Relaxed surfaces of Ag3MnI6O18 (P-1)

Miller indices refer to the conventional cell with roughly a = 6.6 Å, b = 6.9 Å, c = 10.0 Å, alpha = 73.5°, beta = 72.2°, gamma = 81.3°. A slab's termination, or an adsorbate's site, needn't be the most stable one. Unless it was free, the lattice is the bulk crystal's, which may come from another functional.

A (001) slab with Ag2I12Mn2O34 beyond the crystal's formula (Ag8I24Mn4O70, net moment 16 μB), relaxed in r2SCAN:
106
Lattice="6.6121 0 0 1.9616 13.632 0 0 0 32.3399" pbc="T T F"
O 4.823 5.745 7.003
O 6.167 12.929 7.29
O 1.885 11.518 7.723
I 5.014 4.239 7.89
I 6.67 11.326 7.876
O 4.443 10.771 8.334
O 3.255 3.84 8.426
O 7.064 8.894 8.829
Ag 3.401 0.816 8.931
O 5.52 1.746 9.055
O 3.471 13.239 9.316
O 5.762 4.793 9.468
I 3.253 11.446 9.499
O 2.291 6.353 9.697
O 6.757 11.803 9.709
I 1.969 4.621 9.983
O 1.399 2.136 10.313
I 7.473 8.387 10.485
I 6.429 1.26 10.552
O 2.508 9.087 10.66
O 3.307 4.184 11.145
O 4.404 11.278 11.065
Mn 5.308 4.687 11.516
O 6.452 9.638 11.476
Mn 6.19 11.53 11.467
O 5.939 13.5 11.533
O 4.978 6.809 11.631
O 5.633 2.431 11.728
O 0.831 4.94 11.717
O 8.048 11.842 11.898
I 3.069 1.209 12.477
I 4.081 8.08 12.578
O 1.47 0.41 12.75
O 2.502 7.235 12.912
O 5.715 11.289 13.311
I 1.948 4.82 13.406
I 2.583 11.603 13.358
O 4.897 4.37 13.515
O 1.614 3.056 13.704
O 2.288 9.868 13.778
O 3.834 0.963 14.103
Ag 6.167 1.808 14.205
O 4.883 7.793 14.208
Ag 7.16 8.384 14.345
O 7.284 5.592 14.434
O 8.134 12.452 14.58
I 5.859 11.909 15.057
I 4.989 5.059 15.2
O 4.048 11.587 15.306
O 3.135 4.812 15.408
O 6.348 10.35 15.826
O 5.388 3.512 16.048
Ag 3.025 2.439 16.17
Ag 4.006 9.255 16.17
O 0.663 1.366 16.292
O 1.664 8.159 16.514
O 2.916 0.066 16.932
O 3.964 6.923 17.034
I 3.023 13.451 17.14
I 2.153 6.601 17.282
O 6.49 6.058 17.76
O 7.34 12.918 17.905
Ag 7.464 10.126 17.995
Ag 6.495 3.069 18.135
O 3.129 10.717 18.132
O 2.216 3.915 18.237
O 4.436 1.822 18.636
O 5.724 8.641 18.562
O 1.153 0.507 18.825
I 4.102 0.058 18.934
I 5.428 6.907 18.982
O 2.296 7.221 19.029
O 5.509 11.275 19.428
O 4.58 4.467 19.59
I 3.931 10.429 19.762
I 2.981 3.669 19.863
O 6.576 6.667 20.442
O 0.417 2.446 20.611
O 7.181 13.57 20.623
O 3.033 11.701 20.709
Mn 0.742 0.191 20.824
O 2.073 5.009 20.807
Mn 1.821 6.98 20.873
O 1.559 8.872 20.864
O 2.743 0.694 21.195
O 3.608 7.232 21.275
O 5.504 9.422 21.68
I 6.233 3.617 21.788
I 7.151 10.123 21.855
O 4.651 2.742 22.027
I 4.081 0.256 22.357
O 1.254 6.706 22.631
O 5.72 12.157 22.642
I 4.759 7.064 22.84
O 0.289 0.085 22.872
O 4.54 5.27 23.024
O 0.53 3.132 23.285
Ag 2.649 4.062 23.408
O 7.559 9.616 23.511
O 2.795 1.037 23.914
O 3.569 7.739 24.006
I 1.036 0.639 24.45
I 1.342 7.184 24.464
O 6.127 6.992 24.617
O 1.844 5.58 25.05
O 3.189 12.765 25.337

A (001) slab with Ag2I12Mn2O34 beyond the crystal's formula (Ag8I24Mn4O70, net moment 16 μB), relaxed in r2SCAN:
106
Lattice="6.8862 0 0 -1.8835 13.0894 0 0 0 32.3399" pbc="T T F"
O 4.628 8.68 7.349
O 2.143 12.788 7.742
O 3.566 6.149 7.811
I 3.147 7.925 7.989
I 3.496 1.365 8.202
O 3.372 3.561 8.446
O 2.197 10.093 8.478
Ag -0.667 9.63 8.809
O 1.807 1.074 8.985
O 0.581 7.665 9.151
O 4.629 11.337 9.238
O 5.617 4.911 9.497
I 2.856 11.331 9.614
O 4.567 1.379 9.69
I 3.842 4.843 9.672
O 3.639 7.922 9.787
O 0.358 11.708 10.205
O 1.337 5.427 10.597
I 1.199 0.014 10.704
I 0.175 6.795 10.685
O 3.768 3.62 11.179
O 2.823 10.236 11.168
O 5.523 9.233 11.427
Mn 4.478 1.931 11.568
O 6.511 2.512 11.575
Mn 3.354 8.44 11.584
O 2.277 1.019 11.74
O 5.09 0.117 11.92
O 1.156 7.887 11.865
O 4.01 6.683 11.993
I -0.131 10.167 12.364
O -1.124 11.839 12.368
I 0.725 3.629 12.514
O -0.383 5.031 12.845
O 4.12 2.299 13.442
I 4.004 5.5 13.449
O 3.142 8.938 13.433
I 3.179 12.053 13.4
O 1.4 12.036 13.732
O 2.242 5.513 13.866
O -0.571 9.653 14.039
O 0.594 2.81 14.147
Ag 1.74 0.733 14.317
Ag 0.61 7.246 14.271
O 5.705 0.151 14.625
O 4.67 6.707 14.655
I 4.839 2.346 15.149
I 3.811 8.906 15.156
O 4.195 4.076 15.39
O 3.246 10.66 15.398
O 2.326 8.233 15.932
O 3.414 1.595 15.96
Ag 1.903 3.898 16.17
Ag 0.961 10.442 16.17
O 0.393 6.201 16.38
O -0.404 12.652 16.408
O -1.324 10.225 16.942
O -0.388 3.72 16.95
I 5.854 5.449 17.191
I 4.998 11.979 17.184
O 6.022 1.089 17.685
O 4.987 7.644 17.715
Ag 2.066 7.063 18.023
Ag 3.196 0.55 18.069
O 3.212 4.985 18.193
O 2.493 11.232 18.301
O 1.564 2.282 18.474
O 0.523 8.849 18.608
I -0.198 2.295 18.891
O -0.314 5.497 18.898
I -1.256 8.832 18.94
O -1.22 11.947 18.907
O 4.19 2.765 19.495
I 3.081 4.167 19.826
O 3.047 9.046 19.972
I 2.054 10.718 19.976
O 6.682 1.113 20.347
O 5.603 7.679 20.42
O 0.766 12.998 20.475
O 1.53 6.776 20.6
O 4.181 5.284 20.765
Mn -0.672 5.865 20.772
Mn -1.432 12.445 20.756
O 3.286 11.652 20.912
O 0.038 4.175 21.161
O -0.9 10.649 21.172
I 2.607 7.781 21.636
I 3.631 1 21.655
O 2.469 2.369 21.743
O 1.565 9.177 22.135
O -1.716 12.963 22.553
I -0.036 2.953 22.668
O -0.761 6.417 22.65
I -0.934 9.554 22.726
O 5.076 2.885 22.843
O 4.18 9.548 23.102
O 3.226 0.13 23.189
O 1.999 6.722 23.355
Ag 2.59 11.255 23.531
O 0.435 4.235 23.894
O -0.274 10.792 23.862
I 0.31 6.431 24.138
I -1.225 12.96 24.351
O 0.241 1.647 24.529
O -0.22 8.097 24.598
O 4.181 12.205 24.991

A (001) slab with I12Mn2O30 beyond the crystal's formula (Ag6I24Mn4O66, net moment 18 μB), relaxed in r2SCAN:
100
Lattice="6.8862 0 0 -1.8835 13.0894 0 0 0 31.2714" pbc="T T F"
O 1.761 12.743 6.983
I 3.274 1.325 7.545
O 3.215 9.952 7.647
O 3.42 3.708 7.721
I 5.058 8.887 8.005
O -0.105 7.767 8.445
O 1.622 1.155 8.507
O 4.585 11.958 8.802
O 5.55 5.082 8.906
I 2.929 11.312 8.917
O 4.405 1.323 8.952
I 3.767 4.918 9.039
O 4.027 7.867 9.201
O 1.242 5.587 9.608
O 0.429 11.909 9.824
I 0.085 6.842 10.105
I 1.201 0.163 10.254
O 2.996 10.248 10.434
O 3.631 3.809 10.503
O 1.296 7.969 10.913
Mn 4.428 1.936 10.962
O 6.473 2.573 10.989
Mn 3.529 8.429 10.989
O -1.31 9.224 11.026
O 5.075 0.003 11.306
O 2.278 1.214 11.263
O 3.999 6.627 11.358
I 0.738 3.649 11.905
I -0.08 10.242 11.901
O -1.115 11.814 12.013
O -0.294 5.139 12.14
O 3.133 8.905 12.825
I 3.174 12.039 12.817
O 4.08 2.364 12.95
I 4.042 5.477 12.854
O 1.386 12.041 13.17
O 2.279 5.523 13.259
O 0.569 2.902 13.558
O -0.379 9.566 13.557
Ag 0.612 7.242 13.719
Ag 1.764 0.773 13.826
O 5.674 0.15 14.04
O 4.748 6.735 13.978
I 4.812 2.405 14.617
I 3.803 8.868 14.568
O 4.276 4.185 14.831
O 3.184 10.574 14.889
O 2.368 8.074 15.316
O 3.365 1.766 15.502
Ag 1.903 3.898 15.636
Ag 0.961 10.442 15.636
O 0.441 6.029 15.77
O -0.446 12.811 15.955
O -0.47 3.61 16.44
O -1.261 10.311 16.383
I 5.88 5.39 16.655
I 5.006 12.017 16.704
O 5.018 7.646 17.231
O 5.944 1.06 17.294
Ag 2.042 7.023 17.445
Ag 3.194 0.553 17.553
O 3.238 4.893 17.714
O 2.302 11.319 17.715
O 1.527 2.273 18.012
O 0.537 8.844 18.101
O -0.274 5.431 18.321
I -0.236 2.319 18.417
O -1.21 11.98 18.447
I -1.251 8.846 18.454
O 4.1 2.657 19.131
O 3.038 9.071 19.259
I 3.068 4.147 19.366
I 2.002 10.643 19.37
O 6.693 1.169 19.914
O 1.528 6.582 20.008
O 5.618 7.792 19.965
O 3.233 11.661 20.245
O 4.22 5.223 20.283
Mn -0.622 5.86 20.31
Mn -1.607 12.456 20.282
O 0.627 12.916 20.358
O 0.175 3.986 20.769
O -1.073 10.637 20.838
I 2.605 7.633 21.017
I 3.722 0.954 21.166
O 1.493 8.976 21.448
O 2.564 2.209 21.663
O 4.782 13.018 22.071
I 0.039 2.877 22.233
O -0.599 6.473 22.319
O 5.142 2.713 22.365
I -1.006 9.573 22.354
O 4.224 8.927 22.469
O 3.911 0.029 22.826
O 2.184 6.64 22.765
I 3.751 11.998 23.266
O 0.386 4.087 23.55
O -1.292 10.933 23.624
I 0.532 6.471 23.726
O 0.161 8.142 24.288
